Relaxed structures from a DFT study of Zn on W's site at the 1/2⟨111⟩ edge dislocation in W (Im-3m)

They can include metastable forms and reference structures, such as a clean host or a free molecule. Learned potentials proposed many of the starting structures, and made any amorphous part.

The defect in the dipole's cell (W608Zn), relaxed in PBEsol with the first 428 atoms held:
609
Lattice="39.8148 0 0 0.4843 31.2347 -2.5757 0 0 7.7272" pbc="T T T"
W 0.711 15.689 -1.291
W 3.355 15.82 -1.294
W 16.659 15.759 -1.286
W 6.01 15.929 -1.294
W 14.012 15.882 -1.284
W 8.679 15.984 -1.291
W 11.351 15.967 -1.287
W 0.592 20.234 -1.29
W 3.272 20.339 -1.292
W 16.762 20.297 -1.286
W 5.967 20.417 -1.292
W 11.377 20.444 -1.288
W 14.076 20.389 -1.286
W 8.672 20.455 -1.29
W 0.388 24.712 -1.285
W 3.152 24.807 -1.289
W 16.925 24.777 -1.291
W 5.909 24.88 -1.291
W 8.663 24.918 -1.29
W 11.415 24.911 -1.289
W 14.168 24.861 -1.289
W 37.164 28.962 -1.287
W 40.011 29.091 -1.287
W 3.028 29.21 -1.289
W 17.08 29.177 -1.29
W 5.849 29.31 -1.29
W 14.257 29.289 -1.29
W 8.653 29.368 -1.291
W 11.45 29.361 -1.29
W 5.374 9.097 -0.057
W 7.901 9.272 -0.063
W 0.574 0.068 -0.001
W 17.627 0.074 -0.002
W 3.426 0.197 -0.001
W 14.772 0.211 -0.003
W 6.273 0.311 -0.003
W 11.928 0.324 0
W 9.102 0.365 -0.002
W 26.237 4.12 -0.001
W 29.012 4.095 0
W 31.789 4.123 0.001
W 23.455 4.192 0
W 34.573 4.195 0
W 20.657 4.295 0.002
W 37.372 4.295 -0.003
W 0.37 4.408 -0.006
W 17.84 4.415 0.005
W 3.21 4.536 -0.01
W 14.991 4.553 0.006
W 6.105 4.687 -0.01
W 12.079 4.715 -0.001
W 9.093 4.819 0
W 23.569 8.638 -0.002
W 26.292 8.576 -0.002
W 29.019 8.553 -0.001
W 31.748 8.574 0.001
W 34.474 8.634 0.002
W 20.855 8.729 0.001
W 37.193 8.722 -0.002
W 18.154 8.838 0.008
W 39.901 8.827 -0.008
W 2.76 8.949 -0.023
W 15.489 8.968 0.026
W 10.375 9.293 0.041
W 37.052 13.234 0.002
W 21.007 13.252 -0.003
W 18.364 13.384 -0.001
W 39.701 13.363 0
W 2.523 13.502 -0.004
W 15.731 13.528 0.002
W 5.157 13.643 -0.005
W 7.801 13.742 -0.004
W 13.098 13.666 0.002
W 10.452 13.753 0
W 39.592 17.923 -0.003
W 2.43 18.047 -0.005
W 5.097 18.148 -0.005
W 15.82 18.071 0.002
W 7.779 18.21 -0.003
W 10.468 18.217 0
W 13.151 18.166 0.002
W 39.41 22.452 0.003
W 2.308 22.552 -0.002
W 5.031 22.632 -0.004
W 15.933 22.578 -0.001
W 7.758 22.681 -0.003
W 10.486 22.687 -0.001
W 13.212 22.651 0
W 39.164 26.873 0.003
W 2.158 26.983 0
W 16.072 27.02 -0.002
W 4.952 27.076 -0.002
W 7.733 27.134 -0.003
W 10.508 27.145 -0.002
W 13.285 27.104 -0.001
W 21.919 31.124 0
W 36.119 31.087 -0.002
W 38.972 31.217 -0.001
W 12.895 9.13 0.063
W 7.845 6.914 1.249
W 25.276 1.925 1.288
W 28.078 1.872 1.288
W 30.875 1.887 1.288
W 22.458 2.027 1.288
W 33.685 1.962 1.288
W 36.509 2.071 1.286
W 19.623 2.152 1.289
W 39.346 2.193 1.285
W 2.385 2.325 1.284
W 16.77 2.29 1.288
W 13.895 2.44 1.286
W 5.261 2.468 1.286
W 8.141 2.579 1.282
W 11.014 2.568 1.288
W 28.098 6.325 1.287
W 30.85 6.332 1.288
W 22.591 6.436 1.289
W 25.346 6.362 1.287
W 33.605 6.383 1.288
W 19.829 6.534 1.292
W 36.365 6.465 1.286
W 17.058 6.646 1.3
W 39.13 6.564 1.281
W 2.091 6.674 1.271
W 4.908 6.789 1.259
W 14.248 6.765 1.31
W 11.331 6.902 1.325
W 25.418 10.831 1.284
W 28.12 10.79 1.286
W 30.826 10.796 1.288
W 33.528 10.847 1.29
W 22.728 10.913 1.284
W 36.219 10.936 1.29
W 20.054 11.022 1.287
W 38.894 11.047 1.287
W 17.401 11.149 1.293
W 1.731 11.175 1.279
W 4.355 11.326 1.27
W 14.775 11.3 1.302
W 6.958 11.479 1.267
W 9.565 11.543 1.288
W 12.173 11.461 1.306
W 38.766 15.598 1.287
W 1.592 15.734 1.284
W 17.539 15.714 1.289
W 14.896 15.844 1.292
W 4.239 15.86 1.281
W 12.24 15.945 1.29
W 6.899 15.955 1.283
W 9.57 15.986 1.287
W 1.483 20.271 1.284
W 4.169 20.369 1.283
W 6.868 20.435 1.285
W 12.278 20.431 1.289
W 14.973 20.361 1.29
W 9.574 20.457 1.287
W 1.309 24.746 1.289
W 4.072 24.835 1.286
W 15.086 24.836 1.286
W 6.828 24.898 1.285
W 9.58 24.921 1.286
W 12.332 24.899 1.287
W 38.115 29.006 1.289
W 1.141 29.131 1.288
W 18.025 29.135 1.285
W 3.97 29.246 1.286
W 6.786 29.336 1.285
W 12.383 29.343 1.285
W 15.196 29.255 1.286
W 9.586 29.374 1.285
W 3.644 8.994 2.544
W 6.228 9.16 2.504
W 8.746 9.3 2.54
W 18.579 0.028 2.575
W 1.525 0.112 2.575
W 4.377 0.238 2.574
W 15.724 0.166 2.573
W 7.218 0.338 2.571
W 12.874 0.291 2.574
W 10.042 0.362 2.574
W 27.163 4.106 2.575
W 29.937 4.099 2.576
W 32.716 4.143 2.576
W 24.384 4.164 2.575
W 35.505 4.226 2.575
W 21.591 4.258 2.577
W 38.308 4.331 2.572
W 1.313 4.449 2.568
W 18.781 4.373 2.579
W 15.946 4.505 2.583
W 4.167 4.583 2.566
W 7.089 4.737 2.574
W 13.058 4.661 2.581
W 10.076 4.81 2.566
W 24.476 8.614 2.573
W 27.2 8.563 2.574
W 29.928 8.555 2.576
W 32.656 8.59 2.577
W 21.758 8.696 2.575
W 35.381 8.661 2.577
W 19.052 8.8 2.581
W 38.098 8.755 2.572
W 0.982 8.865 2.564
W 16.375 8.921 2.593
W 13.754 9.07 2.625
W 11.222 9.255 2.642
W 35.28 13.158 2.579
W 19.244 13.339 2.574
W 37.936 13.276 2.577
W 0.766 13.408 2.574
W 16.608 13.479 2.577
W 3.401 13.55 2.571
W 13.976 13.623 2.578
W 6.037 13.683 2.571
W 11.336 13.732 2.577
W 8.685 13.758 2.573
W 0.66 17.966 2.572
W 16.705 18.033 2.577
W 3.317 18.084 2.57
W 14.043 18.138 2.578
W 5.99 18.174 2.571
W 8.675 18.219 2.573
W 11.364 18.205 2.576
W 0.498 22.487 2.577
W 16.838 22.548 2.574
W 3.215 22.581 2.572
W 14.12 22.63 2.576
W 5.939 22.653 2.572
W 8.667 22.688 2.573
W 11.395 22.68 2.575
W 40.102 26.911 2.577
W 3.09 27.016 2.574
W 17.005 26.986 2.572
W 5.88 27.1 2.573
W 8.658 27.144 2.573
W 11.433 27.137 2.574
W 14.212 27.08 2.574
W 34.218 31.004 2.575
W 37.07 31.13 2.574
W 20.015 31.216 2.575
W 3.022 6.712 3.841
W 5.87 6.835 3.829
W 5.223 11.382 3.842
W 7.826 11.514 3.846
W 26.212 1.9 3.864
W 29.01 1.869 3.864
W 31.81 1.906 3.864
W 23.399 1.989 3.863
W 34.625 1.996 3.863
W 20.57 2.109 3.864
W 37.454 2.111 3.861
W 0.48 2.236 3.86
W 17.724 2.243 3.864
W 3.342 2.372 3.86
W 14.856 2.39 3.862
W 6.223 2.512 3.862
W 11.973 2.532 3.86
W 9.099 2.584 3.859
W 26.263 6.345 3.862
W 29.015 6.322 3.863
W 31.768 6.345 3.864
W 23.51 6.408 3.863
W 34.524 6.407 3.863
W 20.75 6.499 3.866
W 37.286 6.497 3.86
W 0.238 6.599 3.854
W 17.984 6.607 3.872
W 15.193 6.724 3.884
W 8.96 6.919 3.85
W 12.319 6.864 3.899
W 26.318 10.813 3.861
W 29.022 10.786 3.862
W 31.728 10.808 3.864
W 23.624 10.882 3.859
W 34.427 10.874 3.866
W 20.943 10.983 3.861
W 37.113 10.971 3.865
W 18.283 11.105 3.866
W 39.78 11.088 3.86
W 2.609 11.222 3.852
W 15.648 11.246 3.874
W 13.041 11.413 3.883
W 10.437 11.53 3.874
W 39.646 15.643 3.862
W 18.419 15.668 3.863
W 2.473 15.778 3.858
W 15.778 15.802 3.867
W 5.124 15.897 3.857
W 13.127 15.916 3.867
W 7.788 15.974 3.86
W 10.46 15.981 3.864
W 39.518 20.195 3.863
W 2.377 20.306 3.859
W 15.868 20.331 3.865
W 5.068 20.395 3.859
W 7.77 20.447 3.861
W 13.178 20.412 3.865
W 10.476 20.453 3.863
W 39.28 24.678 3.868
W 2.231 24.778 3.863
W 16.005 24.808 3.861
W 4.99 24.859 3.861
W 7.746 24.911 3.861
W 10.498 24.919 3.862
W 13.25 24.882 3.862
W 39.063 29.049 3.864
W 18.971 29.092 3.86
W 2.086 29.171 3.863
W 16.137 29.217 3.861
W 4.91 29.28 3.861
W 13.319 29.319 3.861
W 7.72 29.356 3.861
W 10.518 29.371 3.861
W 16.676 0.12 5.149
W 5.325 0.277 5.149
W 13.822 0.253 5.149
W 8.161 0.356 5.148
W 36.438 4.259 5.149
W 39.246 4.369 5.146
W 2.259 4.491 5.142
W 5.133 4.634 5.141
W 11.078 4.768 5.137
W 25.384 8.593 5.149
W 39.001 8.79 5.146
W 1.873 8.905 5.135
W 4.513 9.043 5.108
W 7.064 9.223 5.073
W 20.125 13.295 5.148
W 1.645 13.455 5.149
W 4.278 13.598 5.146
W 6.918 13.717 5.147
W 38.711 17.879 5.149
W 1.544 18.008 5.147
W 4.206 18.118 5.146
W 6.884 18.195 5.147
W 4.122 22.608 5.147
W 6.848 22.669 5.148
W 17.939 26.949 5.147
W 6.806 27.119 5.148
W 9.583 27.148 5.149
W 15.141 27.052 5.149
W 39.438 0.025 5.15
W 2.475 0.155 5.151
W 10.984 0.347 5.151
W 25.311 4.14 5.151
W 28.088 4.098 5.151
W 30.863 4.108 5.152
W 22.524 4.224 5.152
W 33.644 4.167 5.151
W 19.72 4.334 5.154
W 16.896 4.459 5.158
W 14.028 4.606 5.156
W 8.095 4.783 5.159
W 28.11 8.556 5.15
W 30.838 8.562 5.152
W 33.565 8.611 5.153
W 22.663 8.666 5.15
W 36.287 8.69 5.151
W 19.952 8.763 5.154
W 17.263 8.878 5.163
W 14.616 9.017 5.187
W 12.057 9.2 5.225
W 9.556 9.3 5.156
W 36.167 13.195 5.154
W 38.819 13.319 5.152
W 17.486 13.431 5.151
W 14.854 13.577 5.154
W 12.218 13.703 5.154
W 9.568 13.762 5.15
W 17.589 17.992 5.153
W 14.932 18.106 5.154
W 9.572 18.221 5.15
W 12.259 18.189 5.153
W 1.403 22.52 5.151
W 15.027 22.606 5.151
W 9.577 22.69 5.15
W 12.304 22.668 5.151
W 38.225 26.834 5.155
W 1.223 26.947 5.152
W 4.022 27.047 5.15
W 12.358 27.123 5.15
W 35.168 31.045 5.15
W 20.968 31.17 5.151
W 38.021 31.173 5.15
W 27.145 1.883 6.44
W 29.943 1.875 6.44
W 32.746 1.932 6.439
W 24.338 1.955 6.439
W 35.567 2.032 6.438
W 21.515 2.067 6.44
W 18.675 2.197 6.44
W 38.399 2.151 6.436
W 1.431 2.28 6.436
W 15.814 2.339 6.439
W 4.301 2.42 6.437
W 12.933 2.49 6.436
W 7.182 2.55 6.436
W 10.057 2.582 6.439
W 27.181 6.332 6.438
W 29.933 6.325 6.439
W 24.428 6.383 6.439
W 32.686 6.362 6.44
W 35.444 6.435 6.438
W 21.671 6.467 6.441
W 38.208 6.53 6.435
W 1.163 6.636 6.426
W 18.907 6.569 6.446
W 3.961 6.749 6.413
W 6.849 6.882 6.393
W 27.219 10.799 6.437
W 29.924 10.788 6.439
W 32.629 10.825 6.441
W 21.835 10.947 6.436
W 24.52 10.855 6.435
W 35.324 10.903 6.442
W 38.005 11.008 6.439
W 0.849 11.131 6.433
W 19.167 11.063 6.44
W 16.523 11.196 6.447
W 3.483 11.273 6.424
W 6.089 11.435 6.417
W 8.694 11.537 6.429
W 37.886 15.553 6.44
W 16.128 6.685 6.456
W 13.293 6.811 6.466
W 10.273 6.922 6.451
W 13.906 11.357 6.457
W 11.304 11.501 6.455
W 27.279 19.734 -1.298
W 29.873 19.723 -1.284
W 32.487 19.824 -1.264
W 24.681 19.878 -1.313
W 22.071 20.047 -1.3
W 35.099 19.981 -1.274
W 37.742 20.113 -1.283
W 19.427 20.182 -1.291
W 28.504 24.273 -1.302
W 25.332 24.412 -1.324
W 34.635 24.494 -1.262
W 22.48 24.556 -1.309
W 37.431 24.605 -1.276
W 19.693 24.676 -1.298
W 25.677 28.738 -1.29
W 28.545 28.651 -1.288
W 31.419 28.699 -1.286
W 34.3 28.827 -1.286
W 22.792 28.898 -1.29
W 19.925 29.045 -1.291
W 31.746 24.374 -1.237
W 26.523 22.019 -0.11
W 29.025 13.024 -0.001
W 23.664 13.136 -0.005
W 26.338 13.055 -0.003
W 31.712 13.05 0.002
W 34.389 13.127 0.003
W 26.375 17.536 -0.006
W 29.027 17.485 0.001
W 31.669 17.54 0.005
W 23.74 17.664 -0.007
W 34.31 17.654 0.005
W 21.109 17.812 -0.003
W 36.946 17.792 0.001
W 18.471 17.948 0.001
W 28.996 21.963 -0.011
W 23.974 22.218 -0.042
W 34.06 22.207 0.039
W 36.712 22.338 0.016
W 21.333 22.366 -0.019
W 18.645 22.482 -0.004
W 27.549 26.443 -0.001
W 30.517 26.465 -0.002
W 24.593 26.622 -0.008
W 33.471 26.615 0.01
W 21.713 26.781 -0.009
W 36.34 26.751 0.008
W 18.88 26.91 -0.005
W 27.612 30.891 -0.001
W 30.434 30.887 0.002
W 24.778 30.984 -0.002
W 33.271 30.968 0.001
W 31.496 22.032 0.095
W 25.467 15.324 1.283
W 28.135 15.264 1.286
W 30.809 15.273 1.291
W 22.817 15.44 1.283
W 33.471 15.353 1.293
W 36.121 15.468 1.291
W 20.177 15.575 1.286
W 28.151 19.708 1.28
W 30.754 19.747 1.309
W 25.544 19.82 1.266
W 33.356 19.873 1.311
W 22.944 19.993 1.273
W 35.976 20.026 1.299
W 20.312 20.139 1.282
W 38.627 20.155 1.29
W 17.653 20.261 1.288
W 29.707 24.311 1.326
W 26.317 24.359 1.251
W 32.733 24.416 1.323
W 23.424 24.515 1.262
W 35.573 24.531 1.31
W 20.62 24.637 1.275
W 38.357 24.641 1.296
W 17.848 24.746 1.283
W 26.636 28.696 1.285
W 29.501 28.653 1.292
W 32.377 28.736 1.287
W 23.755 28.842 1.287
W 35.256 28.873 1.29
W 20.878 28.998 1.286
W 27.347 21.965 2.494
W 24.834 22.158 2.513
W 27.234 13.038 2.573
W 29.922 13.026 2.576
W 24.554 13.104 2.571
W 32.607 13.07 2.579
W 21.891 13.211 2.571
W 27.256 17.508 2.571
W 29.908 17.491 2.578
W 24.622 17.621 2.571
W 32.551 17.574 2.582
W 35.189 17.7 2.581
W 21.987 17.761 2.571
W 37.827 17.836 2.576
W 19.352 17.905 2.576
W 32.333 22.103 2.648
W 22.221 22.321 2.555
W 34.935 22.253 2.608
W 19.545 22.446 2.567
W 37.607 22.377 2.585
W 28.544 26.416 2.582
W 31.526 26.521 2.579
W 25.579 26.551 2.571
W 22.666 26.732 2.566
W 34.435 26.665 2.586
W 37.284 26.793 2.582
W 19.82 26.87 2.57
W 25.726 30.945 2.573
W 28.555 30.877 2.576
W 31.378 30.907 2.578
W 22.876 31.072 2.575
W 29.81 21.951 2.675
W 23.816 19.935 3.845
W 27.356 24.27 3.847
W 24.37 24.472 3.832
W 21.549 24.597 3.848
W 26.356 15.296 3.859
W 29.026 15.26 3.863
W 31.696 15.296 3.867
W 23.699 15.397 3.858
W 34.355 15.389 3.868
W 21.057 15.529 3.86
W 37.003 15.512 3.865
W 29.023 19.699 3.868
W 26.432 19.791 3.859
W 31.622 19.782 3.893
W 34.225 19.931 3.883
W 21.194 20.096 3.856
W 36.859 20.07 3.872
W 18.542 20.222 3.862
W 30.798 24.34 3.907
W 33.695 24.458 3.896
W 36.506 24.568 3.88
W 18.77 24.712 3.857
W 27.59 28.666 3.86
W 30.459 28.665 3.869
W 24.714 28.79 3.861
W 33.34 28.781 3.865
W 21.834 28.948 3.862
W 36.213 28.919 3.866
W 28.129 13.027 5.15
W 25.446 13.078 5.147
W 22.777 13.172 5.147
W 28.141 17.486 5.15
W 25.494 17.57 5.144
W 22.863 17.713 5.145
Zn 28.169 21.929 5.084
W 25.697 22.112 5.063
W 23.111 22.273 5.119
W 20.442 22.406 5.14
W 17.744 22.516 5.147
W 29.529 26.425 5.146
W 26.554 26.495 5.147
W 23.628 26.678 5.144
W 20.764 26.826 5.144
W 26.67 30.914 5.149
W 30.818 13.036 5.153
W 33.499 13.098 5.154
W 30.793 17.505 5.157
W 33.432 17.612 5.158
W 36.068 17.746 5.155
W 20.231 17.859 5.15
W 33.18 22.16 5.206
W 35.82 22.298 5.173
W 38.504 22.414 5.159
W 32.502 26.567 5.165
W 35.389 26.709 5.162
W 29.493 30.877 5.153
W 32.323 30.934 5.153
W 23.828 31.027 5.151
W 30.638 22.005 5.251
W 27.246 15.276 6.437
W 29.917 15.261 6.442
W 32.584 15.321 6.444
W 24.584 15.36 6.434
W 35.239 15.428 6.443
W 21.936 15.484 6.435
W 19.298 15.621 6.438
